Relaxed structures: P2/c YTaO4(001) on P4/mmm Ca3BN3(110)

3 cells of YTaO4(001) on 2 of Ca3BN3(110), with [100] along [1-10]; the film is strained by −0.6% and −1.9% in the plane and +1.1% along its normal. The learned potential PET-MAD placed the film on the substrate, for up to three pairs of terminations. DFT then relaxed up to 6 Å on each side of the interface, with the rest of the substrate held and the rest of the film rigid, and the same atoms of each slab alone.

The interface (18 B, 54 Ca, 54 N, 84 O, 21 Ta and 21 Y atoms), relaxed in r2SCAN+rVV10:
252
Lattice="5.0128 0 0 0 16.1975 0 0 0 53.76" pbc="T T F"
Ca 2.508 2.194 6.815
B 0 4.04 6.822
Ca 2.509 5.897 6.815
Ca 2.508 10.293 6.815
B 0 12.139 6.822
Ca 2.509 13.996 6.815
N 5.007 2.688 6.87
N 0.003 5.391 6.878
N 2.503 8.093 6.925
N 5.007 10.787 6.87
N 0.003 13.49 6.878
N 2.503 16.192 6.925
Ca 0.003 8.097 6.952
Ca 0.003 16.195 6.952
Ca 0 2.271 9.326
N 2.504 2.705 9.336
B 2.507 4.05 9.33
N 2.509 5.395 9.34
Ca 0.002 5.825 9.328
N 0 8.097 9.338
Ca 0 10.369 9.326
N 2.504 10.804 9.336
B 2.507 12.149 9.33
N 2.509 13.494 9.34
Ca 0.002 13.924 9.328
N 0 16.196 9.338
Ca 2.507 8.096 9.372
Ca 2.507 16.195 9.372
Ca 0 0 11.837
N 2.506 0 11.837
Ca 2.506 2.25 11.837
N 0 2.703 11.837
B 0 4.049 11.837
N 0 5.396 11.837
Ca 2.506 5.848 11.837
Ca 0 8.099 11.837
N 2.506 8.099 11.837
Ca 2.506 10.349 11.837
N 0 10.802 11.837
B 0 12.148 11.837
N 0 13.494 11.837
Ca 2.506 13.947 11.837
N 0 0 14.343
Ca 2.506 0 14.343
Ca 0 2.25 14.343
N 2.506 2.703 14.343
B 2.506 4.049 14.343
N 2.506 5.396 14.343
Ca 0 5.848 14.343
N 0 8.099 14.343
Ca 2.506 8.099 14.343
Ca 0 10.349 14.343
N 2.506 10.802 14.343
B 2.506 12.148 14.343
N 2.506 13.494 14.343
Ca 0 13.947 14.343
Ca 0 0 16.85
N 2.506 0 16.85
Ca 2.506 2.25 16.85
N 0 2.703 16.85
B 0 4.049 16.85
N 0 5.396 16.85
Ca 2.506 5.848 16.85
Ca 0 8.099 16.85
N 2.506 8.099 16.85
Ca 2.506 10.349 16.85
N 0 10.802 16.85
B 0 12.148 16.85
N 0 13.494 16.85
Ca 2.506 13.947 16.85
N 0 0 19.356
Ca 2.506 0 19.356
Ca 0 2.25 19.356
N 2.506 2.703 19.356
B 2.506 4.049 19.356
N 2.506 5.396 19.356
Ca 0 5.848 19.356
N 0 8.099 19.356
Ca 2.506 8.099 19.356
Ca 0 10.349 19.356
N 2.506 10.802 19.356
B 2.506 12.148 19.356
N 2.506 13.494 19.356
Ca 0 13.947 19.356
Ca 0 0 21.863
N 2.506 0 21.863
Ca 2.506 2.25 21.863
N 0 2.703 21.863
B 0 4.049 21.863
N 0 5.396 21.863
Ca 2.506 5.848 21.863
Ca 0 8.099 21.863
N 2.506 8.099 21.863
Ca 2.506 10.349 21.863
N 0 10.802 21.863
B 0 12.148 21.863
N 0 13.494 21.863
Ca 2.506 13.947 21.863
N 2.603 2.804 24.235
N 0.162 0.016 24.279
Ca 2.627 -0.001 24.285
Ca 0.079 2.285 24.262
B 2.468 4.133 24.338
N 2.618 13.376 24.286
Ca 0.099 13.938 24.326
N 2.351 5.478 24.428
Ca 2.385 8.101 24.373
B 2.514 12.043 24.408
Ca 4.863 5.825 24.473
Ca 4.938 10.381 24.527
N 2.426 10.693 24.502
N 4.867 8.096 24.59
N 0.208 2.995 26.497
Ca 0.224 0.05 26.634
N 2.857 0.055 26.623
N 0.222 13.568 26.687
Ca 2.664 2.267 26.75
B 4.847 4.21 26.877
B 0.067 12.254 26.89
Ca 2.721 14.026 26.877
Ca 2.137 5.654 27.014
Ca 4.741 8.078 27.005
N 4.891 10.912 27.04
N 4.565 5.501 27.19
Ca 2.444 10.361 27.173
N 2.065 7.969 27.368
O 2.948 3.199 28.836
O 0.965 1.012 28.862
O 3.694 9.148 28.92
O 1.9 11.854 28.884
O 1.696 5.958 29.133
O 3.297 14.276 29.078
Ta 2.328 7.793 29.346
Y 4.687 5.169 29.809
Y 4.922 10.613 29.804
Ta 1.946 2.153 29.955
Y 4.578 15.836 30.008
Ta 2.332 13.127 30.154
O 1.094 8.824 30.334
O 3.666 6.966 30.613
O 0.732 3.362 30.664
O 0.827 14.172 30.674
O 3.334 1.28 31.061
O 3.693 12.176 31.106
O 0.931 0.789 31.51
O 1.248 11.676 31.466
O 3.401 4.183 31.606
O 1.005 6.133 31.555
O 3.679 9.646 31.677
O 3.349 14.854 31.719
Y 4.894 7.871 32.406
Y 4.783 2.532 32.553
Ta 2.288 5.326 32.606
Ta 2.474 10.711 32.586
Y 4.927 13.267 32.637
Ta 2.309 16.191 32.602
O 1.256 9.523 33.317
O 1.203 14.958 33.434
O 1.213 4.075 33.45
O 3.679 6.177 33.705
O 3.667 0.75 33.776
O 3.705 11.558 33.83
O 1.307 1.364 34.012
O 1.331 12.144 34.037
O 1.302 6.743 34.051
O 3.787 3.344 34.407
O 3.787 8.743 34.407
O 3.787 14.142 34.407
Ta 2.623 2.157 35.228
Y 0.115 5.056 35.227
Ta 2.623 7.556 35.228
Y 0.115 10.455 35.227
Ta 2.623 12.955 35.228
Y 0.115 15.855 35.227
O 1.456 3.344 36.047
O 1.456 8.743 36.047
O 1.456 14.142 36.047
O 3.94 1.432 36.501
O 3.94 6.831 36.501
O 3.94 12.23 36.501
O 1.599 0.744 36.613
O 1.599 6.143 36.613
O 1.599 11.542 36.613
O 4.085 4.233 37.067
O 4.085 9.632 37.067
O 4.085 15.031 37.067
Ta 2.915 0.017 37.885
Y 0.41 2.518 37.886
Ta 2.915 5.416 37.885
Y 0.41 7.917 37.886
Ta 2.915 10.815 37.885
Y 0.41 13.316 37.886
O 1.751 4.228 38.706
O 1.751 9.627 38.706
O 1.751 15.026 38.706
O 4.232 0.743 39.16
O 4.232 6.142 39.16
O 4.232 11.541 39.16
O 1.894 1.43 39.271
O 1.894 6.829 39.271
O 1.894 12.228 39.271
O 4.377 3.344 39.724
O 4.377 8.743 39.724
O 4.377 14.142 39.724
Ta 3.213 2.157 40.545
Y 0.706 5.056 40.544
Ta 3.213 7.556 40.545
Y 0.706 10.455 40.544
Ta 3.213 12.955 40.545
Y 0.706 15.855 40.544
O 2.046 3.344 41.364
O 2.046 8.743 41.364
O 2.046 14.142 41.364
O 4.526 1.373 41.748
O 4.526 6.772 41.748
O 4.526 12.171 41.748
O 2.165 0.765 41.996
O 2.165 6.164 41.996
O 2.165 11.563 41.996
O 4.614 4.15 42.365
O 4.614 9.549 42.365
O 4.614 14.948 42.365
Y 0.969 2.496 43.216
Ta 3.489 5.365 43.197
Y 0.969 7.895 43.216
Ta 3.489 10.765 43.197
Y 0.969 13.294 43.216
Ta 3.489 16.164 43.197
O 2.346 4.163 44.071
O 2.346 9.562 44.071
O 2.346 14.961 44.071
O 4.801 0.805 44.293
O 4.801 6.204 44.293
O 4.801 11.603 44.293
O 2.361 1.336 44.795
O 2.361 6.735 44.795
O 2.361 12.134 44.795
O 4.962 3.418 45.106
O 4.962 8.817 45.106
O 4.962 14.216 45.106
Ta 3.656 2.3 45.884
Y 1.137 5.078 45.854
Ta 3.656 7.699 45.884
Y 1.137 10.477 45.854
Ta 3.656 13.098 45.884
Y 1.137 15.876 45.854
O 2.581 3.489 46.787
O 2.581 8.888 46.787
O 2.581 14.287 46.787
O 4.565 1.082 46.922
O 4.565 6.481 46.922
O 4.565 11.88 46.922

The strained slab of P2/c YTaO4(001) alone (84 O, 21 Ta and 21 Y atoms), relaxed in r2SCAN+rVV10:
126
Lattice="5.0128 0 0 0 16.1975 0 0 0 32" pbc="T T F"
O 1.285 1.065 6.978
O 1.286 6.464 6.978
O 1.286 11.864 6.978
O 3.258 3.454 7.121
O 3.258 8.853 7.121
O 3.258 14.253 7.121
Ta 2.17 2.28 8.031
Y 4.69 5.064 8.024
Ta 2.17 7.679 8.031
Y 4.691 10.464 8.024
Ta 2.171 13.079 8.031
Y 4.691 15.863 8.024
O 0.865 3.419 8.785
O 0.865 8.819 8.785
O 0.865 14.218 8.785
O 3.481 1.319 9.115
O 3.481 6.719 9.115
O 3.481 12.118 9.115
O 1.042 0.817 9.588
O 1.042 6.216 9.588
O 1.042 11.615 9.588
O 3.477 4.147 9.814
O 3.477 9.546 9.814
O 3.477 14.945 9.814
Y 4.865 2.49 10.673
Ta 2.349 5.37 10.692
Y 4.865 7.889 10.673
Ta 2.349 10.769 10.692
Y 4.865 13.288 10.673
Ta 2.349 16.168 10.692
O 1.222 4.15 11.52
O 1.222 9.549 11.52
O 1.222 14.949 11.52
O 3.678 0.756 11.895
O 3.678 6.155 11.895
O 3.678 11.554 11.895
O 1.314 1.367 12.133
O 1.314 6.766 12.133
O 1.314 12.165 12.133
O 3.793 3.337 12.523
O 3.793 8.737 12.523
O 3.793 14.136 12.523
Ta 2.629 2.15 13.344
Y 0.121 5.05 13.342
Ta 2.629 7.55 13.344
Y 0.121 10.449 13.342
Ta 2.629 12.949 13.344
Y 0.121 15.848 13.342
O 1.462 3.338 14.163
O 1.462 8.737 14.163
O 1.462 14.136 14.163
O 3.945 1.426 14.617
O 3.945 6.825 14.617
O 3.945 12.224 14.617
O 1.605 0.738 14.729
O 1.605 6.137 14.729
O 1.605 11.536 14.729
O 4.091 4.226 15.182
O 4.091 9.626 15.182
O 4.091 15.025 15.182
Ta 2.92 0.011 16.001
Y 0.416 2.511 16.002
Ta 2.92 5.41 16.001
Y 0.416 7.91 16.002
Ta 2.92 10.809 16.001
Y 0.416 13.31 16.002
O 1.756 4.222 16.821
O 1.756 9.621 16.821
O 1.756 15.02 16.821
O 4.238 0.737 17.275
O 4.238 6.136 17.275
O 4.238 11.535 17.275
O 1.9 1.424 17.387
O 1.9 6.823 17.387
O 1.9 12.222 17.387
O 4.383 3.337 17.84
O 4.383 8.737 17.84
O 4.383 14.136 17.84
Ta 3.219 2.15 18.661
Y 0.711 5.05 18.659
Ta 3.219 7.55 18.661
Y 0.711 10.449 18.659
Ta 3.219 12.949 18.661
Y 0.711 15.848 18.659
O 2.052 3.338 19.48
O 2.052 8.737 19.48
O 2.052 14.136 19.48
O 4.531 1.367 19.864
O 4.531 6.766 19.864
O 4.531 12.165 19.864
O 2.17 0.759 20.112
O 2.17 6.158 20.112
O 2.17 11.557 20.112
O 4.62 4.144 20.481
O 4.62 9.543 20.481
O 4.62 14.942 20.481
Y 0.975 2.49 21.332
Ta 3.494 5.359 21.313
Y 0.975 7.889 21.332
Ta 3.494 10.758 21.313
Y 0.975 13.288 21.332
Ta 3.494 16.157 21.313
O 2.351 4.157 22.187
O 2.351 9.556 22.187
O 2.351 14.955 22.187
O 4.807 0.799 22.408
O 4.807 6.198 22.408
O 4.807 11.597 22.408
O 2.367 1.33 22.911
O 2.367 6.729 22.911
O 2.367 12.128 22.911
O 4.967 3.411 23.221
O 4.967 8.81 23.221
O 4.967 14.21 23.221
Ta 3.662 2.293 24
Y 1.143 5.071 23.97
Ta 3.662 7.693 24
Y 1.143 10.471 23.97
Ta 3.662 13.092 24
Y 1.143 15.87 23.97
O 2.586 3.483 24.903
O 2.586 8.882 24.903
O 2.586 14.281 24.903
O 4.571 1.075 25.038
O 4.571 6.475 25.038
O 4.571 11.874 25.038
